Relaxed surfaces of Ba3Y2O6 (I4/mmm)

Miller indices refer to the conventional cell with roughly a = 4.4 Å, c = 21.8 Å. A slab's termination, or an adsorbate's site, needn't be the most stable one. Unless it was free, the lattice is the bulk crystal's, which may come from another functional.

A (001) slab with CO added as an adsorbate (12 Ba, 1 C, 25 O and 8 Y atoms), relaxed in r2SCAN with the first 24 atoms held:
46
Lattice="8.748 0 0 0 8.748 0 0 0 24.3861" pbc="T T F"
Ba 2.175 2.196 6.558
Ba 6.549 2.196 6.558
O 4.361 0.508 6.65
O 8.735 0.508 6.65
O 4.36 3.892 6.652
O 8.734 3.892 6.652
Ba 2.173 6.572 7.172
Ba 6.547 6.572 7.172
O 4.361 6.572 8.59
O 8.735 6.572 8.59
Y 4.361 0.135 8.694
Y 8.735 0.135 8.694
Y 4.36 4.263 8.696
Y 8.734 4.263 8.696
O 2.173 4.457 9.109
O 6.547 4.457 9.109
O 2.174 8.688 9.103
O 6.548 8.688 9.103
O 4.361 2.197 9.585
O 8.735 2.197 9.585
Ba 2.173 6.573 10.91
Ba 6.547 6.573 10.91
Ba 2.173 2.199 10.974
Ba 6.547 2.199 10.974
O 4.311 6.552 12.332
O 0.03 6.61 12.407
O 6.563 4.344 12.537
O 6.581 8.728 12.57
O 2.159 0.089 12.745
O 2.186 4.368 13.022
Y 4.435 4.437 13.121
Y 4.429 8.678 13.134
Y 8.681 4.507 13.18
Y 8.679 8.684 13.203
O 4.386 2.189 13.273
O 8.746 2.191 13.256
Ba 2.189 2.123 14.752
Ba 6.616 2.56 15.025
Ba 2.456 6.448 15.041
O 4.333 8.121 15.144
O 8.243 4.743 15.196
O 4.614 4.789 15.196
O 0.729 8.405 15.434
Ba 6.412 6.553 15.505
C 8.388 0.376 15.712
O 8.497 1.278 16.581

A (001) slab with CO added as an adsorbate (12 Ba, 1 C, 25 O and 8 Y atoms), relaxed in r2SCAN with the first 24 atoms held:
46
Lattice="8.748 0 0 0 8.748 0 0 0 24.3861" pbc="T T F"
Ba 2.175 2.196 6.558
Ba 6.549 2.196 6.558
O 4.361 0.508 6.65
O 8.735 0.508 6.65
O 4.36 3.892 6.652
O 8.734 3.892 6.652
Ba 2.173 6.572 7.172
Ba 6.547 6.572 7.172
O 4.361 6.572 8.59
O 8.735 6.572 8.59
Y 4.361 0.135 8.694
Y 8.735 0.135 8.694
Y 4.36 4.263 8.696
Y 8.734 4.263 8.696
O 2.173 4.457 9.109
O 6.547 4.457 9.109
O 2.174 8.688 9.103
O 6.548 8.688 9.103
O 4.361 2.197 9.585
O 8.735 2.197 9.585
Ba 2.173 6.573 10.91
Ba 6.547 6.573 10.91
Ba 2.173 2.199 10.974
Ba 6.547 2.199 10.974
O 0.031 6.559 12.316
O 4.315 6.601 12.361
O 6.545 4.346 12.517
O 2.187 0.096 12.644
O 6.51 8.695 12.732
O 2.181 4.38 13.061
Y 8.68 4.452 13.13
Y 4.366 8.678 13.135
Y 8.701 8.681 13.138
Y 4.433 4.507 13.182
O 4.371 2.181 13.27
O 8.698 2.197 13.253
Ba 2.184 2.1 14.767
Ba 6.522 2.624 15.051
Ba 1.954 6.414 15.115
O 0.186 8.15 15.139
O 4.898 4.758 15.191
O 8.506 4.803 15.202
O 3.912 8.357 15.319
Ba 6.694 6.661 15.474
C 4.451 0.603 16.085
O 5.647 0.385 16.431

A (001) slab with CO added as an adsorbate (12 Ba, 1 C, 25 O and 8 Y atoms), relaxed in r2SCAN with the first 24 atoms held:
46
Lattice="8.748 0 0 0 8.748 0 0 0 24.3861" pbc="T T F"
Ba 2.175 2.196 6.558
Ba 6.549 2.196 6.558
O 4.361 0.508 6.65
O 8.735 0.508 6.65
O 4.36 3.892 6.652
O 8.734 3.892 6.652
Ba 2.173 6.572 7.172
Ba 6.547 6.572 7.172
O 4.361 6.572 8.59
O 8.735 6.572 8.59
Y 4.361 0.135 8.694
Y 8.735 0.135 8.694
Y 4.36 4.263 8.696
Y 8.734 4.263 8.696
O 2.173 4.457 9.109
O 6.547 4.457 9.109
O 2.174 8.688 9.103
O 6.548 8.688 9.103
O 4.361 2.197 9.585
O 8.735 2.197 9.585
Ba 2.173 6.573 10.91
Ba 6.547 6.573 10.91
Ba 2.173 2.199 10.974
Ba 6.547 2.199 10.974
O 4.321 6.535 12.283
O 6.603 0.03 12.548
O 6.552 4.33 12.546
O 0.046 6.619 12.503
O 2.188 0.082 12.757
O 2.169 4.357 13.007
Y 4.426 4.452 13.124
O 8.733 2.192 13.248
Y 8.643 4.51 13.232
Y 4.456 8.608 13.159
O 4.416 2.167 13.253
Y 8.691 8.701 13.257
Ba 2.264 2.209 14.689
Ba 6.568 2.421 14.883
Ba 2.436 6.436 15.113
O 4.476 4.653 15.228
O 4.368 7.978 15.154
O 8.123 4.537 15.257
O 1.016 8.706 15.532
O 7.606 8.68 15.45
Ba 6.336 6.338 15.888
C 8.677 8.2 16.042

A (001) slab with CO added as an adsorbate (12 Ba, 1 C, 25 O and 8 Y atoms), relaxed in r2SCAN with the first 24 atoms held:
46
Lattice="8.748 0 0 0 8.748 0 0 0 24.3861" pbc="T T F"
Ba 2.175 2.196 6.558
Ba 6.549 2.196 6.558
O 4.361 0.508 6.65
O 8.735 0.508 6.65
O 4.36 3.892 6.652
O 8.734 3.892 6.652
Ba 2.173 6.572 7.172
Ba 6.547 6.572 7.172
O 4.361 6.572 8.59
O 8.735 6.572 8.59
Y 4.361 0.135 8.694
Y 8.735 0.135 8.694
Y 4.36 4.263 8.696
Y 8.734 4.263 8.696
O 2.173 4.457 9.109
O 6.547 4.457 9.109
O 2.174 8.688 9.103
O 6.548 8.688 9.103
O 4.361 2.197 9.585
O 8.735 2.197 9.585
Ba 2.173 6.573 10.91
Ba 6.547 6.573 10.91
Ba 2.173 2.199 10.974
Ba 6.547 2.199 10.974
O 4.404 6.563 12.317
O 8.693 6.61 12.354
O 2.175 4.349 12.508
O 6.559 0.089 12.683
O 2.136 8.711 12.765
O 6.553 4.397 13.081
Y 4.298 4.456 13.134
Y 8.737 8.679 13.142
O 8.722 2.192 13.172
Y 0.065 4.507 13.162
Y 4.327 8.676 13.161
O 4.344 2.199 13.257
Ba 6.586 2.16 14.732
Ba 2.135 2.591 15.048
Ba 6.323 6.406 15.115
O 0.514 4.693 15.182
O 4.127 4.784 15.209
O 4.534 8.119 15.159
O 8.402 8.218 15.346
Ba 2.303 6.64 15.496
C 0.18 0.549 15.991
O 1.288 0.329 16.555

A (001) slab (12 Ba, 24 O and 8 Y atoms), relaxed in r2SCAN with the first 24 atoms held:
44
Lattice="8.748 0 0 0 8.748 0 0 0 24.3861" pbc="T T F"
Ba 2.175 2.196 6.558
Ba 6.549 2.196 6.558
O 4.361 0.508 6.65
O 8.735 0.508 6.65
O 4.36 3.892 6.652
O 8.734 3.892 6.652
Ba 2.173 6.572 7.172
Ba 6.547 6.572 7.172
O 4.361 6.572 8.59
O 8.735 6.572 8.59
Y 4.361 0.135 8.694
Y 8.735 0.135 8.694
Y 4.36 4.263 8.696
Y 8.734 4.263 8.696
O 2.173 4.457 9.109
O 6.547 4.457 9.109
O 2.174 8.688 9.103
O 6.548 8.688 9.103
O 4.361 2.197 9.585
O 8.735 2.197 9.585
Ba 2.173 6.573 10.91
Ba 6.547 6.573 10.91
Ba 2.173 2.199 10.974
Ba 6.547 2.199 10.974
O 0.026 6.58 12.332
O 4.322 6.579 12.331
O 6.548 4.331 12.553
O 6.549 8.739 12.708
O 2.176 0.086 12.758
O 2.175 4.373 13.057
O 4.361 2.216 13.237
O 8.737 2.216 13.233
Y 4.41 4.5 13.165
Y 8.686 4.501 13.165
Y 4.404 8.677 13.171
Y 8.695 8.678 13.171
Ba 2.173 2.133 14.673
Ba 6.55 2.597 14.902
Ba 2.178 6.674 15.071
O 4.824 4.661 15.207
O 8.27 4.657 15.206
O 0.13 8.21 15.202
O 4.224 8.208 15.203
Ba 6.547 6.62 15.394
